Orthorhombic Y3LuSc4In4O2 from first principles

This crystal was derived from Y2Sc2In2O (I4/mmm; itself a constructed crystal) by replacing 25% of the Y by Lu in an ordered pattern.

We optimised the atoms and lattice with plane-wave r2SCAN in VASP, keeping the symmetry. For comparison we relaxed it with PBEsol (VASP) and the machine-learned potential SevenNet-0.

Computing times, on virtual CPUs of a shared AMD EPYC server
Method | k-points | One run
r2SCAN (VASP) | 5×6×6 | 5.3 min on 16 CPUs
PBEsol (VASP) | 5×6×6 | 2.5 min on 16 CPUs
SevenNet-0 | n/a | under 1 s on 1 CPU
One run is the wall time to compute the 14-atom cell from scratch, at fixed geometry with those k-points, plus any analysis of its bands, orbitals and charges, which differs between methods.

The density of states is a broadened average over interpolated bands, and can be 20% or more from the value at the Fermi level itself.

Method | Formation energy (eV/atom) | Volume per atom (Å³) | Bulk modulus (GPa) | Density of states within 0.4 eV of E_F (states/eV per atom)
r2SCAN | −1.377 | 22.25 | n/a | 0.49
PBEsol | −1.265 | 21.50 | n/a | 0.57
SevenNet-0 | −1.220 | 22.77 | 75 | n/a

It has no band gap in r2SCAN, and the states at the Fermi level are mainly Sc d and Y d.

At 0 K, SevenNet-0 finds no imaginary vibration in a supercell of 56 atoms.

{"space_group": "Amm2 (No. 38)", "abc_angstrom": [6.257, 6.257, 15.916], "angles": [90, 90, 90], "sites": [["O", "2a", 0, 0, 0.9976], ["O", "2b", 0.5, 0, 0.5], ["Sc", "8f", 0.25, 0.2499, 0.4997], ["Lu", "2a", 0, 0, 0.8376], ["Y", "2b", 0.5, 0, 0.3356], ["Y", "2b", 0.5, 0, 0.6645], ["Y", "2a", 0, 0, 0.165], ["In", "2a", 0, 0, 0.6353], ["In", "2b", 0.5, 0, 0.1334], ["In", "2b", 0.5, 0, 0.866], ["In", "2a", 0, 0, 0.3662]]}